Relaxed crystal structures

Dy2SeSCl2 (Pmm2), relaxed in vdW-DF3-opt2:
{"group": "Pmm2", "cell": {"a": 3.989, "b": 5.483, "c": 7.444}, "sites": [["Dy", "1a", 0, 0, 0], ["Dy", "1d", 0.5, 0.5, 0.3113], ["Se", "1b", 0, 0.5, 0.0385], ["S", "1c", 0.5, 0, 0.254], ["Cl", "1b", 0, 0.5, 0.5444], ["Cl", "1c", 0.5, 0, 0.7622]]}

LiDyS2 (R-3m), relaxed in vdW-DF3-opt2:
{"group": "R-3m", "cell": {"a": 3.875, "c": 18.284}, "sites": [["Dy", "3a", 0, 0, 0], ["Li", "3b", 0, 0, 0.5], ["S", "6c", 0, 0, 0.2488]]}

KDyS2 (R-3m), relaxed in vdW-DF3-opt2:
{"group": "R-3m", "cell": {"a": 4.006, "c": 21.725}, "sites": [["Dy", "3a", 0, 0, 0], ["K", "3b", 0, 0, 0.5], ["S", "6c", 0, 0, 0.265]]}

LiDyS2 (P-3m1), relaxed in vdW-DF3-opt2:
{"group": "P-3m1", "cell": {"a": 3.82, "c": 6.389}, "sites": [["Dy", "1a", 0, 0, 0], ["Li", "1b", 0, 0, 0.5], ["S", "2d", "1/3", "2/3", 0.2505]]}

LiDyS2 (R-3m), relaxed in vdW-DF3-opt2:
{"group": "R-3m", "cell": {"a": 3.847, "c": 37.391}, "sites": [["Dy", "3a", 0, 0, 0], ["Dy", "3b", 0, 0, 0.5], ["Li", "6c", 0, 0, 0.0861], ["S", "6c", 0, 0, 0.3758], ["S", "6c", 0, 0, 0.2084]]}

DyAgS2 (R-3m), relaxed in vdW-DF3-opt2:
{"group": "R-3m", "cell": {"a": 4, "c": 18.08}, "sites": [["Dy", "3a", 0, 0, 0], ["Ag", "3b", 0, 0, 0.5], ["S", "6c", 0, 0, 0.2521]]}

DyAgS2 (P-3m1), relaxed in vdW-DF3-opt2:
{"group": "P-3m1", "cell": {"a": 3.89, "c": 6.421}, "sites": [["Dy", "1a", 0, 0, 0], ["Ag", "1b", 0, 0, 0.5], ["S", "2d", "1/3", "2/3", 0.2426]]}

LiDyS2 (P63/mmc), relaxed in vdW-DF3-opt2:
{"group": "P6_3/mmc", "cell": {"a": 3.859, "c": 12.836}, "sites": [["Dy", "2a", 0, 0, 0], ["Li", "2d", "1/3", "2/3", 0.75], ["S", "4f", "1/3", "2/3", 0.1207]]}

LiDyS2 (P63mc), relaxed in vdW-DF3-opt2:
{"group": "P6_3mc", "cell": {"a": 3.851, "c": 12.459}, "sites": [["Dy", "2b", "1/3", "2/3", 0.1242], ["Li", "2b", "1/3", "2/3", 0.3867], ["S", "2a", 0, 0, -0.0025], ["S", "2b", "1/3", "2/3", 0.7496]]}

LiDyS2 (P63mc), relaxed in r2SCAN:
{"group": "P6_3mc", "cell": {"a": 3.88, "c": 12.621}, "sites": [["Dy", "2b", "1/3", "2/3", 0.1249], ["Li", "2b", "1/3", "2/3", 0.3879], ["S", "2a", 0, 0, 0.0002], ["S", "2b", "1/3", "2/3", 0.7476]]}

DyCuS2 (P3m1), relaxed in vdW-DF3-opt2:
{"group": "P3m1", "cell": {"a": 3.894, "c": 6.083}, "sites": [["Dy", "1a", 0, 0, 0], ["S", "1b", "1/3", "2/3", 0.2361], ["Cu", "1b", "1/3", "2/3", 0.6126], ["S", "1c", "2/3", "1/3", 0.7285]]}
